Relaxed surfaces of ZnCd4S5 (I-4)

Miller indices refer to the conventional cell with roughly a = 9.1 Å, c = 5.8 Å. A slab's termination, or an adsorbate's site, needn't be the most stable one. Unless it was free, the lattice is the bulk crystal's, which may come from another functional.

A (210) slab (20 Cd, 25 S and 5 Zn atoms), relaxed in r2SCAN+rVV10:
50
Lattice="5.7583 0 0 0 20.3082 0 0 0 22.7364" pbc="T T F"
S 4.331 0.01 7.087
S 4.211 8.25 7.138
S 4.375 16.214 7.097
S 4.257 12.008 7.179
S 4.482 4.105 7.27
Cd 3.173 2.076 7.735
Cd 3.183 14.156 7.696
Cd 3.163 18.256 7.722
Cd 3.16 6.116 7.752
Zn 3.179 10.135 7.791
Cd 5.655 8.125 9.197
Cd 5.621 0.008 9.252
S 1.244 2.144 9.31
Zn 5.651 4.065 9.258
S 1.247 5.981 9.341
S 1.458 10.126 9.271
Cd 5.647 12.121 9.272
S 1.318 14.208 9.341
Cd 5.616 16.283 9.294
S 1.4 18.299 9.471
S 4.355 4.035 11.243
Cd 2.771 2.036 11.33
Cd 2.815 6.06 11.331
S 4.133 20.19 11.35
S 4.288 8.123 11.368
Cd 2.815 10.187 11.406
Cd 2.771 14.21 11.407
S 4.133 16.365 11.387
Zn 2.766 18.277 11.368
S 4.355 12.212 11.494
S 1.4 18.256 13.265
S 1.318 2.038 13.395
S 1.247 10.266 13.395
S 1.244 14.102 13.427
Cd 5.616 20.271 13.443
Cd 5.647 4.125 13.465
S 1.458 6.12 13.466
Cd 5.655 8.122 13.539
Zn 5.651 12.182 13.479
Cd 5.621 16.238 13.484
Zn 3.179 6.111 14.945
Cd 3.183 2.091 15.04
Cd 3.16 10.13 14.984
Cd 3.173 14.17 15.002
Cd 3.163 18.299 15.015
S 4.482 12.142 15.467
S 4.375 0.032 15.639
S 4.257 4.239 15.558
S 4.211 7.996 15.599
S 4.331 16.237 15.65

A (132) slab (20 Cd, 25 S and 5 Zn atoms), relaxed in r2SCAN+rVV10 with the first 10 atoms held:
50
Lattice="7.0379 0 0 -2.3265 16.5953 0 0 0 22.7782" pbc="T T F"
S 4.755 4.063 11.257
S 2.341 0.822 11.379
Cd 2.324 3.347 11.357
Cd 4.712 6.591 11.397
Cd 0.045 9.955 11.354
S 2.38 10.934 11.384
Zn 2.356 13.268 11.379
S 4.553 14.054 11.353
Cd 4.669 16.583 11.406
S 0.061 7.425 11.521
S 2.449 0.718 7.077
S 2.234 10.665 7.147
S 4.739 14.034 7.12
S 0.107 7.577 7.181
S 4.867 4.017 7.298
Cd 5.054 6.421 7.733
Cd 2.593 13.019 7.747
Cd -2.068 16.407 7.718
Cd 2.641 3.07 7.751
Zn 0.293 9.733 7.792
Cd 3.508 0.01 9.248
Cd 3.459 9.987 9.242
S -1.142 10.725 9.248
Zn 5.839 3.326 9.276
S 1.013 4.118 9.316
Cd 1.109 6.655 9.305
Cd -1.202 13.275 9.258
S 5.85 0.981 9.368
S 3.501 7.466 9.368
S 1.195 14.08 9.511
S 1.228 14.054 13.265
S 1.155 4.311 13.382
S 3.362 7.436 13.39
S -1.179 10.798 13.413
S 5.887 0.803 13.533
Cd 5.844 3.346 13.48
Zn 1.147 6.654 13.486
Cd 3.47 9.975 13.51
Cd -1.197 13.333 13.458
Cd 1.154 16.572 13.517
Cd 2.568 3.093 15.032
Cd 4.963 6.408 14.994
Cd 0.363 9.721 15.035
Cd 2.709 13.102 15.025
Zn -2.033 16.384 14.961
S 0.162 7.313 15.465
S 2.242 0.72 15.58
S 4.746 4.049 15.635
S 4.823 14.232 15.579
S 2.484 10.753 15.701

A (310) slab (32 Cd, 40 S and 8 Zn atoms), relaxed in r2SCAN+rVV10 with the first 30 atoms held:
80
Lattice="11.5165 0 0 2.8791 14.36 0 0 0 25.868" pbc="T T F"
Cd 5.756 12.637 10.877
Cd 11.514 12.637 10.877
S 7.093 10.514 11.248
S 12.851 10.514 11.248
Zn 5.758 8.616 11.498
Zn 11.517 8.616 11.498
S 7.093 6.718 11.748
S 12.851 6.718 11.748
Cd 5.756 4.595 12.119
Cd 11.514 4.595 12.119
S 1.544 2.622 12.472
S 7.303 2.622 12.472
Cd 5.76 0.621 12.647
Cd 11.519 0.621 12.647
S 4.319 12.924 12.934
S 10.077 12.924 12.934
Cd 2.881 10.867 13.221
Cd 8.64 10.867 13.221
S 4.424 8.866 13.396
S 10.182 8.866 13.396
Cd 2.877 6.893 13.749
Cd 8.635 6.893 13.749
S 4.214 4.77 14.12
S 9.972 4.77 14.12
Zn 2.879 2.872 14.37
Zn 8.637 2.872 14.37
S 4.214 0.974 14.62
S 9.972 0.974 14.62
Cd 5.756 13.211 14.991
Cd 11.514 13.211 14.991
S 12.797 10.378 6.964
S 7.379 5.943 7.537
S 1.593 6.03 7.544
Cd 12.093 8.272 7.734
S 7.26 1.783 8.224
S 1.488 1.912 8.22
Cd 5.727 7.39 8.334
Cd 11.911 4.094 8.435
Cd 6.185 3.933 8.459
S 4.401 12.512 8.788
S 10.105 12.511 8.76
Cd 2.599 10.794 8.933
Zn 0.474 0.093 9.068
Zn 6.129 0.059 9.136
S 10.205 8.351 9.563
Cd 8.671 6.378 9.741
Cd 2.777 6.464 9.701
S 4.243 8.595 9.684
Cd 9.03 10.543 9.661
S 4.315 4.413 10.033
S 10.044 4.295 10.072
Cd 8.635 2.196 10.303
Cd 2.855 2.32 10.28
S 10.215 0.245 10.518
S 4.395 0.312 10.565
S 7.3 11.218 15.307
S 13.07 11.204 15.348
Cd 11.52 9.209 15.583
Cd 5.73 9.255 15.57
S 1.433 7.093 15.835
S 7.166 7.177 15.795
Cd 5.792 5.092 16.131
Cd 6.149 0.91 16.212
S 1.356 2.904 16.178
Cd 11.416 5.041 16.165
S 7.319 3.114 16.302
Zn 9.044 11.383 16.75
Zn 3.318 11.444 16.783
Cd 11.222 0.727 16.94
S 10.121 13.311 17.116
S 4.385 13.369 17.07
Cd 9.04 7.413 17.423
Cd 3.303 7.536 17.42
Cd 2.846 4.081 17.543
S 10.106 9.61 17.625
S 4.401 9.671 17.668
Cd 9.201 3.237 18.132
S 4.502 5.525 18.336
S 10.229 5.476 18.321
S 9.918 1.141 18.918

A (121) slab (16 Cd, 20 S and 4 Zn atoms), relaxed in r2SCAN+rVV10 with the first 15 atoms held:
40
Lattice="7.0379 0 0 -3.5044 10.1667 0 0 0 26.9861" pbc="T T F"
Cd 3.502 0.442 11.164
S 0.015 8.138 11.69
Cd -2.369 7.327 11.884
S 4.553 4.839 12.337
Zn 2.356 4.073 12.52
S 2.38 1.788 12.991
Cd 0.045 0.823 13.158
S 3.595 8.544 13.828
Cd 1.207 7.702 13.873
S 1.251 5.197 14.241
Cd -1.18 4.515 14.483
S 5.875 2.045 15.009
Cd 3.491 1.234 15.203
S -0.129 8.912 15.656
Zn -2.327 8.147 15.839
S 6.004 0.752 7.174
S 0.111 7.238 7.514
Cd 0.54 9.661 7.615
S 4.753 4.152 8.176
Cd -2.101 6.604 8.345
Cd 2.666 3.183 8.948
S 2.226 0.756 9.023
Zn 6.974 0.155 9.058
Cd 1.208 6.919 9.724
S 3.49 8.018 9.769
Cd -1.193 3.616 10.356
S 1.207 4.493 10.542
S 5.922 1.171 10.991
S 4.727 5.867 16.367
Cd 2.338 4.987 16.515
Cd -0.007 1.739 17.173
S 2.461 2.451 17.211
S 3.449 9.314 17.454
Cd 1.057 8.375 17.855
Cd -0.848 4.996 18.164
S 1.328 6.036 18.583
Zn 4.008 1.806 18.744
Cd -1.828 9.605 18.966
S 5.952 2.777 19.215
S 0.31 9.955 19.819
